Relaxed structures from a DFT study of pyridine adsorbed on β-Si3N4(0001) with 6.0 OH and 6.0 NH per nm²

They can include metastable forms and reference structures, such as a clean host or a free molecule. Learned potentials proposed many of the starting structures, and made any amorphous part.

A slab (C5H41N61O9Si45), relaxed in r2SCAN+rVV10 with the first 60 atoms held:
161
Lattice="13.1581 0 0 -6.5791 11.3953 0 0 0 29" pbc="T T F"
H 10.907 0.976 5
H 6.859 1.361 5
H 1.971 1.461 5
H 4.328 4.775 5
H 0.28 5.159 5
H 8.55 5.26 5
H -2.251 8.573 5
H 6.859 8.957 5
H 1.971 9.058 5
H 4.546 1.866 5.36
H -0.657 2.727 5.36
H 9.268 3.005 5.359
H -2.033 5.664 5.36
H 5.922 6.525 5.36
H 2.689 6.803 5.359
H 4.546 9.463 5.36
H -0.657 10.323 5.36
H -3.89 10.602 5.359
N 8.772 0 6.197
Si 10.487 0.212 6.197
Si 7.731 1.379 6.197
Si 1.52 2.207 6.197
N -0.203 2.392 6.197
N 4.609 2.426 6.197
N 8.752 2.779 6.197
N 2.193 3.798 6.197
Si 3.908 4.011 6.197
Si 1.152 5.177 6.197
Si 8.099 6.006 6.197
N -1.97 6.225 6.197
N 6.376 6.191 6.197
N 2.173 6.577 6.197
N -4.386 7.597 6.197
Si -2.672 7.809 6.197
Si 7.731 8.975 6.197
Si 1.52 9.804 6.197
N -0.203 9.989 6.197
N 4.609 10.023 6.197
N -4.406 10.375 6.197
N 4.386 0 7.649
N 10.985 1.02 7.649
N 1.97 1.372 7.649
N 6.782 1.406 7.649
Si 5.059 1.591 7.649
Si -1.152 2.42 7.649
Si 9.251 3.586 7.649
N -2.193 3.799 7.649
N 4.406 4.818 7.649
N 0.203 5.205 7.649
N 8.549 5.171 7.649
Si -1.52 5.389 7.649
Si 5.427 6.218 7.649
Si 2.672 7.384 7.649
N 4.386 7.597 7.649
N -2.173 8.617 7.649
N 1.97 8.969 7.649
N 6.782 9.003 7.649
Si 5.059 9.188 7.649
Si -1.152 10.017 7.649
Si -3.908 11.183 7.649
N 8.772 0 9.123
Si 10.493 0.199 9.099
Si 7.742 1.394 9.098
Si 1.506 2.208 9.097
N -0.219 2.393 9.098
N 4.618 2.409 9.101
N 8.767 2.793 9.102
N 2.198 3.795 9.114
Si 3.916 3.997 9.097
Si 1.161 5.181 9.099
Si 8.084 6.007 9.102
N -1.964 6.212 9.099
N 6.358 6.199 9.098
N 2.183 6.587 9.101
N 8.769 7.597 9.12
Si -2.669 7.799 9.097
Si 7.738 8.988 9.099
Si 1.504 9.806 9.098
N -0.221 9.995 9.1
N 4.61 10.004 9.1
N -4.396 10.389 9.099
N 1.944 1.375 10.548
N 4.424 4.794 10.546
N 0.223 5.195 10.547
N -2.194 8.618 10.54
N 1.938 8.97 10.55
N 10.999 0.993 10.551
N 6.804 1.429 10.551
Si 5.083 1.589 10.563
Si -1.162 2.409 10.562
Si 9.252 3.611 10.566
N 8.521 5.176 10.555
Si -1.496 5.392 10.564
Si 5.419 6.207 10.563
Si 2.655 7.396 10.568
N 6.794 9.028 10.55
Si 5.072 9.181 10.562
Si -1.171 10.004 10.558
Si -3.913 11.201 10.562
N 4.386 0.006 10.664
N -2.187 3.799 10.654
N 4.378 7.593 10.668
N -2.002 6.282 11.92
Si 10.471 0.222 12.016
Si 7.737 1.365 12.017
Si 1.541 2.219 12.012
N -0.164 2.419 11.971
N 4.581 2.444 11.975
N 8.765 2.736 11.97
Si 3.898 4.018 12.007
Si 1.131 5.144 12.023
Si 8.131 6.016 12.031
N 6.418 6.226 11.966
N 2.163 6.527 11.983
Si -2.692 7.821 12.01
Si 7.726 8.961 12.018
Si 1.533 9.816 12.012
N -0.172 10.019 11.969
N 4.56 10.036 11.97
N -4.404 10.338 11.973
N 8.772 0 12.15
N 2.208 3.795 12.127
N -4.391 7.608 12.155
H 4.097 1.823 12.624
H 9.53 2.659 12.64
H -0.467 3.134 12.634
H 2.954 6.418 12.618
H 6.117 6.95 12.62
H 4.081 9.415 12.622
H -3.628 10.233 12.626
H -0.471 10.748 12.618
H -1.895 5.771 12.788
H 1.881 0.437 13.228
H 11.85 1.408 13.225
H 6.017 1.958 13.222
H 5.275 5.224 13.198
H 1.878 8.024 13.204
H -1.3 9.008 13.182
H 5.999 9.565 13.21
O 10.939 1.082 13.322
O 6.752 1.329 13.32
O 2.066 1.387 13.318
H 8.421 4.237 13.263
O 4.365 4.893 13.311
O 0.114 5.061 13.281
O -2.208 8.682 13.317
O 6.736 8.938 13.318
O 2.059 8.976 13.309
O 8.588 5.187 13.354
H 0.336 5.622 14.102
H 2.68 5.601 15.163
N 0.882 6.609 15.258
H -0.826 7.749 15.431
C 2.177 6.476 15.565
C 0.219 7.675 15.716
C 2.861 7.405 16.333
H 3.913 7.262 16.546
C 0.825 8.649 16.494
C 2.171 8.514 16.803
H 0.254 9.503 16.834
H 2.675 9.268 17.395

A slab (C5H41N61O9Si45), relaxed in r2SCAN+rVV10 with the first 60 atoms held:
161
Lattice="13.1581 0 0 -6.5791 11.3953 0 0 0 29" pbc="T T F"
H 10.907 0.976 5
H 6.859 1.361 5
H 1.971 1.461 5
H 4.328 4.775 5
H 0.28 5.159 5
H 8.55 5.26 5
H -2.251 8.573 5
H 6.859 8.957 5
H 1.971 9.058 5
H 4.546 1.866 5.36
H -0.657 2.727 5.36
H 9.268 3.005 5.359
H -2.033 5.664 5.36
H 5.922 6.525 5.36
H 2.689 6.803 5.359
H 4.546 9.463 5.36
H -0.657 10.323 5.36
H -3.89 10.602 5.359
N 8.772 0 6.197
Si 10.487 0.212 6.197
Si 7.731 1.379 6.197
Si 1.52 2.207 6.197
N -0.203 2.392 6.197
N 4.609 2.426 6.197
N 8.752 2.779 6.197
N 2.193 3.798 6.197
Si 3.908 4.011 6.197
Si 1.152 5.177 6.197
Si 8.099 6.006 6.197
N -1.97 6.225 6.197
N 6.376 6.191 6.197
N 2.173 6.577 6.197
N -4.386 7.597 6.197
Si -2.672 7.809 6.197
Si 7.731 8.975 6.197
Si 1.52 9.804 6.197
N -0.203 9.989 6.197
N 4.609 10.023 6.197
N -4.406 10.375 6.197
N 4.386 0 7.649
N 10.985 1.02 7.649
N 1.97 1.372 7.649
N 6.782 1.406 7.649
Si 5.059 1.591 7.649
Si -1.152 2.42 7.649
Si 9.251 3.586 7.649
N -2.193 3.799 7.649
N 4.406 4.818 7.649
N 0.203 5.205 7.649
N 8.549 5.171 7.649
Si -1.52 5.389 7.649
Si 5.427 6.218 7.649
Si 2.672 7.384 7.649
N 4.386 7.597 7.649
N -2.173 8.617 7.649
N 1.97 8.969 7.649
N 6.782 9.003 7.649
Si 5.059 9.188 7.649
Si -1.152 10.017 7.649
Si -3.908 11.183 7.649
Si 10.494 0.198 9.098
Si 7.742 1.389 9.096
Si 1.509 2.212 9.105
N -0.218 2.396 9.1
N 4.617 2.415 9.096
N 8.768 2.789 9.098
N 2.193 3.803 9.12
Si 3.912 4 9.096
Si 1.159 5.191 9.099
Si 8.084 6.008 9.098
N -1.963 6.209 9.099
N 6.358 6.19 9.099
N 2.183 6.592 9.1
N -4.383 7.594 9.117
Si -2.664 7.798 9.103
Si 7.738 8.981 9.097
Si 1.5 9.806 9.099
N -0.224 9.995 9.103
N 4.614 10.005 9.1
N -4.398 10.387 9.102
N 2.194 11.394 9.121
N 10.996 0.995 10.549
N 6.803 1.43 10.548
N 4.414 4.797 10.548
N 8.517 5.17 10.549
N 6.789 8.967 10.536
N 1.96 1.397 10.56
Si 5.08 1.588 10.553
Si -1.16 2.406 10.563
Si 9.249 3.606 10.559
N 0.22 5.229 10.552
Si -1.503 5.39 10.564
Si 5.414 6.208 10.56
Si 2.659 7.404 10.564
N -2.169 8.597 10.557
N 1.935 8.973 10.553
Si 5.08 9.175 10.558
Si -1.176 10.01 10.566
Si -3.925 11.205 10.568
N 4.382 0.011 10.65
N -2.19 3.799 10.659
N 4.377 7.593 10.663
N -4.457 10.335 11.925
Si 10.476 0.217 12.014
Si 7.74 1.362 12.009
Si 1.536 2.209 12.04
N -0.166 2.424 11.969
N 4.581 2.455 11.959
N 8.77 2.733 11.967
Si 3.889 4.024 12.01
Si 1.149 5.158 12.019
Si 8.114 6.014 12.016
N -2.024 6.247 11.963
N 6.405 6.215 11.975
N 2.175 6.535 11.974
Si -2.696 7.836 12.034
Si 7.728 8.957 12.009
Si 1.53 9.818 12.018
N -0.173 10.029 11.971
N 4.57 10.036 11.962
N 8.776 0 12.15
N 2.195 3.803 12.161
N 8.766 7.594 12.151
H 4.181 1.819 12.644
H 9.548 2.631 12.62
H -0.48 3.13 12.633
H -2.487 5.624 12.624
H 2.952 6.439 12.628
H 6.115 6.952 12.618
H 4.118 9.414 12.631
H -0.486 10.738 12.634
H -4.337 10.86 12.787
H 11.862 1.377 13.243
H 6.048 1.995 13.236
H 8.459 4.217 13.206
H 5.276 5.226 13.187
H -0.573 5.763 13.22
H 1.862 8.029 13.223
H -1.277 8.978 13.215
O 10.94 1.079 13.321
O 1.955 1.316 13.323
O 6.765 1.345 13.319
O 4.37 4.885 13.317
O 0.162 5.133 13.32
O 8.625 5.169 13.318
O 6.756 8.927 13.323
O 2.039 8.98 13.324
H 6.046 9.585 13.255
O -2.176 8.636 13.355
H 2.641 1.564 14.02
H -2.818 10.835 14.67
N 3.941 1.467 15.035
C 4.33 0.198 15.201
H 4.276 3.447 15.489
C 4.618 2.433 15.665
C -1.169 11.239 15.994
H -0.887 10.199 16.087
C 5.71 2.167 16.477
C 6.115 0.85 16.64
H 6.235 2.981 16.958
H 6.974 0.61 17.255

A slab (C5H41N61O9Si45), relaxed in r2SCAN+rVV10 with the first 60 atoms held:
161
Lattice="13.1581 0 0 -6.5791 11.3953 0 0 0 29" pbc="T T F"
H 10.907 0.976 5
H 6.859 1.361 5
H 1.971 1.461 5
H 4.328 4.775 5
H 0.28 5.159 5
H 8.55 5.26 5
H -2.251 8.573 5
H 6.859 8.957 5
H 1.971 9.058 5
H 4.546 1.866 5.36
H -0.657 2.727 5.36
H 9.268 3.005 5.359
H -2.033 5.664 5.36
H 5.922 6.525 5.36
H 2.689 6.803 5.359
H 4.546 9.463 5.36
H -0.657 10.323 5.36
H -3.89 10.602 5.359
N 8.772 0 6.197
Si 10.487 0.212 6.197
Si 7.731 1.379 6.197
Si 1.52 2.207 6.197
N -0.203 2.392 6.197
N 4.609 2.426 6.197
N 8.752 2.779 6.197
N 2.193 3.798 6.197
Si 3.908 4.011 6.197
Si 1.152 5.177 6.197
Si 8.099 6.006 6.197
N -1.97 6.225 6.197
N 6.376 6.191 6.197
N 2.173 6.577 6.197
N -4.386 7.597 6.197
Si -2.672 7.809 6.197
Si 7.731 8.975 6.197
Si 1.52 9.804 6.197
N -0.203 9.989 6.197
N 4.609 10.023 6.197
N -4.406 10.375 6.197
N 4.386 0 7.649
N 10.985 1.02 7.649
N 1.97 1.372 7.649
N 6.782 1.406 7.649
Si 5.059 1.591 7.649
Si -1.152 2.42 7.649
Si 9.251 3.586 7.649
N -2.193 3.799 7.649
N 4.406 4.818 7.649
N 0.203 5.205 7.649
N 8.549 5.171 7.649
Si -1.52 5.389 7.649
Si 5.427 6.218 7.649
Si 2.672 7.384 7.649
N 4.386 7.597 7.649
N -2.173 8.617 7.649
N 1.97 8.969 7.649
N 6.782 9.003 7.649
Si 5.059 9.188 7.649
Si -1.152 10.017 7.649
Si -3.908 11.183 7.649
N 8.773 0.005 9.117
Si 10.493 0.199 9.098
Si 7.737 1.391 9.103
Si 1.505 2.212 9.095
N -0.22 2.4 9.098
N 4.615 2.406 9.103
N 8.762 2.792 9.099
N 2.194 3.8 9.121
Si 3.916 3.994 9.099
Si 1.161 5.191 9.098
Si 8.083 6.006 9.099
N -1.966 6.21 9.099
N 6.358 6.191 9.1
N 2.188 6.59 9.1
N 8.768 7.595 9.12
Si -2.67 7.799 9.105
Si 7.737 8.985 9.097
Si 1.512 9.808 9.097
N -0.217 9.991 9.102
N 4.619 10.008 9.099
N -4.401 10.388 9.096
N 11.001 0.993 10.549
N 1.94 1.379 10.547
N 0.22 5.228 10.549
N 1.999 8.994 10.536
N 6.798 9.021 10.55
N 6.797 1.42 10.557
Si 5.077 1.573 10.565
Si -1.168 2.409 10.558
Si 9.242 3.601 10.563
N 4.42 4.787 10.553
N 8.52 5.173 10.552
Si -1.503 5.389 10.562
Si 5.417 6.198 10.564
Si 2.673 7.41 10.557
N -2.19 8.595 10.561
Si 5.076 9.182 10.561
Si -1.163 9.991 10.568
Si -3.915 11.203 10.553
N -2.2 11.387 10.649
N -2.195 3.801 10.657
N 4.394 7.591 10.664
N -0.145 9.963 11.927
Si 10.471 0.222 12.016
Si 7.721 1.347 12.033
Si 1.53 2.225 12.008
N -0.173 2.431 11.967
N 4.56 2.432 11.971
N 8.764 2.721 11.961
Si 3.891 4.013 12.018
Si 1.154 5.167 12.014
Si 8.117 6.013 12.019
N -2.017 6.24 11.967
N 6.411 6.214 11.974
N 2.182 6.537 11.962
Si -2.681 7.82 12.04
Si 7.73 8.955 12.012
Si 1.536 9.811 12.009
N 4.574 10.037 11.976
N -4.415 10.338 11.959
N 2.191 3.803 12.149
N 8.768 7.597 12.161
N 2.198 11.392 12.15
H 4.102 1.807 12.635
H 9.534 2.631 12.623
H -0.473 3.155 12.619
H -2.47 5.614 12.633
H 2.947 6.456 12.631
H 6.106 6.934 12.629
H 4.083 9.417 12.621
H -3.669 10.317 12.65
H -0.659 9.757 12.78
H 1.825 0.445 13.237
H 11.854 1.419 13.207
H 6.02 2.008 13.206
H 8.455 4.218 13.218
H 5.275 5.195 13.223
H -0.544 5.787 13.244
H 6.001 9.557 13.195
O 10.947 1.087 13.317
O 2.031 1.39 13.318
O 4.363 4.872 13.325
O 0.175 5.137 13.321
O 8.631 5.17 13.32
H 1.835 8.039 13.253
O -2.11 8.617 13.328
O 6.748 8.944 13.322
O 2.046 8.984 13.323
O 6.77 1.407 13.355
H -2.655 9.122 14.009
H -1.296 11.109 14.539
N -3.164 10.346 15
C -2.209 11.278 15.103
H -5.055 9.747 15.551
C -4.305 10.52 15.675
C 4.223 1.025 15.873
H 5.023 1.752 15.915
C 2.046 0.236 16.471
C 3.035 1.205 16.568
H 1.103 0.342 16.992
H 2.88 2.092 17.169

A slab (C5H41N61O9Si45), relaxed in r2SCAN+rVV10 with the first 60 atoms held:
161
Lattice="13.1581 0 0 -6.5791 11.3953 0 0 0 29" pbc="T T F"
H 10.907 0.976 5
H 6.859 1.361 5
H 1.971 1.461 5
H 4.328 4.775 5
H 0.28 5.159 5
H 8.55 5.26 5
H -2.251 8.573 5
H 6.859 8.957 5
H 1.971 9.058 5
H 4.546 1.866 5.36
H -0.657 2.727 5.36
H 9.268 3.005 5.359
H -2.033 5.664 5.36
H 5.922 6.525 5.36
H 2.689 6.803 5.359
H 4.546 9.463 5.36
H -0.657 10.323 5.36
H -3.89 10.602 5.359
N 8.772 0 6.197
Si 10.487 0.212 6.197
Si 7.731 1.379 6.197
Si 1.52 2.207 6.197
N -0.203 2.392 6.197
N 4.609 2.426 6.197
N 8.752 2.779 6.197
N 2.193 3.798 6.197
Si 3.908 4.011 6.197
Si 1.152 5.177 6.197
Si 8.099 6.006 6.197
N -1.97 6.225 6.197
N 6.376 6.191 6.197
N 2.173 6.577 6.197
N -4.386 7.597 6.197
Si -2.672 7.809 6.197
Si 7.731 8.975 6.197
Si 1.52 9.804 6.197
N -0.203 9.989 6.197
N 4.609 10.023 6.197
N -4.406 10.375 6.197
N 4.386 0 7.649
N 10.985 1.02 7.649
N 1.97 1.372 7.649
N 6.782 1.406 7.649
Si 5.059 1.591 7.649
Si -1.152 2.42 7.649
Si 9.251 3.586 7.649
N -2.193 3.799 7.649
N 4.406 4.818 7.649
N 0.203 5.205 7.649
N 8.549 5.171 7.649
Si -1.52 5.389 7.649
Si 5.427 6.218 7.649
Si 2.672 7.384 7.649
N 4.386 7.597 7.649
N -2.173 8.617 7.649
N 1.97 8.969 7.649
N 6.782 9.003 7.649
Si 5.059 9.188 7.649
Si -1.152 10.017 7.649
Si -3.908 11.183 7.649
N 8.772 0 9.124
Si 10.494 0.198 9.099
Si 7.739 1.391 9.099
Si 1.511 2.212 9.101
N -0.217 2.397 9.101
N 4.616 2.413 9.098
N 8.768 2.789 9.099
N 2.193 3.804 9.118
Si 3.914 3.999 9.096
Si 1.16 5.192 9.096
Si 8.084 6.007 9.099
N -1.968 6.207 9.097
N 6.358 6.191 9.099
N 2.184 6.592 9.1
N -4.384 7.594 9.118
Si -2.665 7.798 9.102
Si 7.738 8.981 9.097
Si 1.501 9.807 9.099
N -0.224 9.995 9.102
N 4.614 10.005 9.1
N -4.398 10.386 9.1
N 4.416 4.796 10.548
N 0.216 5.233 10.545
N 8.518 5.168 10.55
N 6.792 8.98 10.539
N 11 0.994 10.551
N 1.963 1.391 10.552
N 6.8 1.433 10.551
Si 5.076 1.586 10.559
Si -1.159 2.405 10.564
Si 9.247 3.603 10.561
Si -1.507 5.39 10.561
Si 5.415 6.206 10.562
Si 2.662 7.408 10.562
N -2.166 8.593 10.555
N 1.939 8.976 10.552
Si 5.081 9.178 10.559
Si -1.174 10.006 10.567
Si -3.922 11.198 10.567
N 4.382 0.005 10.652
N -2.19 3.797 10.663
N 4.381 7.594 10.663
N -4.451 10.33 11.927
Si 10.474 0.217 12.016
Si 7.731 1.36 12.018
Si 1.549 2.206 12.021
N -0.162 2.422 11.98
N 4.565 2.445 11.969
N 8.767 2.73 11.97
Si 3.885 4.021 12.007
Si 1.147 5.167 12.007
Si 8.113 6.011 12.018
N -2.025 6.244 11.963
N 6.404 6.209 11.977
N 2.174 6.542 11.973
Si -2.698 7.834 12.031
Si 7.728 8.955 12.013
Si 1.531 9.818 12.019
N -0.17 10.025 11.969
N 4.566 10.036 11.963
N 2.187 3.811 12.138
N 8.764 7.589 12.148
N 8.775 0.002 12.159
H 4.077 1.818 12.611
H 9.544 2.63 12.622
H -0.452 3.169 12.612
H -2.498 5.622 12.619
H 2.954 6.436 12.622
H 6.114 6.945 12.622
H 4.11 9.412 12.628
H -0.49 10.721 12.641
H -4.125 10.717 12.806
H 11.868 1.433 13.146
H 6.002 1.959 13.206
H 8.453 4.216 13.214
H 5.264 5.213 13.211
H -0.588 5.759 13.193
H 1.868 8.026 13.213
O 10.968 1.089 13.309
O 6.746 1.342 13.319
O 2.104 1.356 13.293
O 4.353 4.882 13.32
O 0.153 5.136 13.304
O 8.629 5.167 13.318
O 6.749 8.914 13.321
H -1.297 8.969 13.262
O 2.046 8.976 13.321
H 6.042 9.576 13.254
O -2.203 8.638 13.355
H 1.894 1.823 14.172
N 1.329 2.795 15.371
H 3.014 3.981 15.352
H -0.452 1.759 15.455
C 0.052 2.675 15.746
C 1.99 3.907 15.703
C 1.407 4.933 16.43
C -0.614 3.657 16.463
H -1.652 3.519 16.735
H 1.982 5.817 16.673
C 0.08 4.808 16.812
H -0.409 5.6 17.366
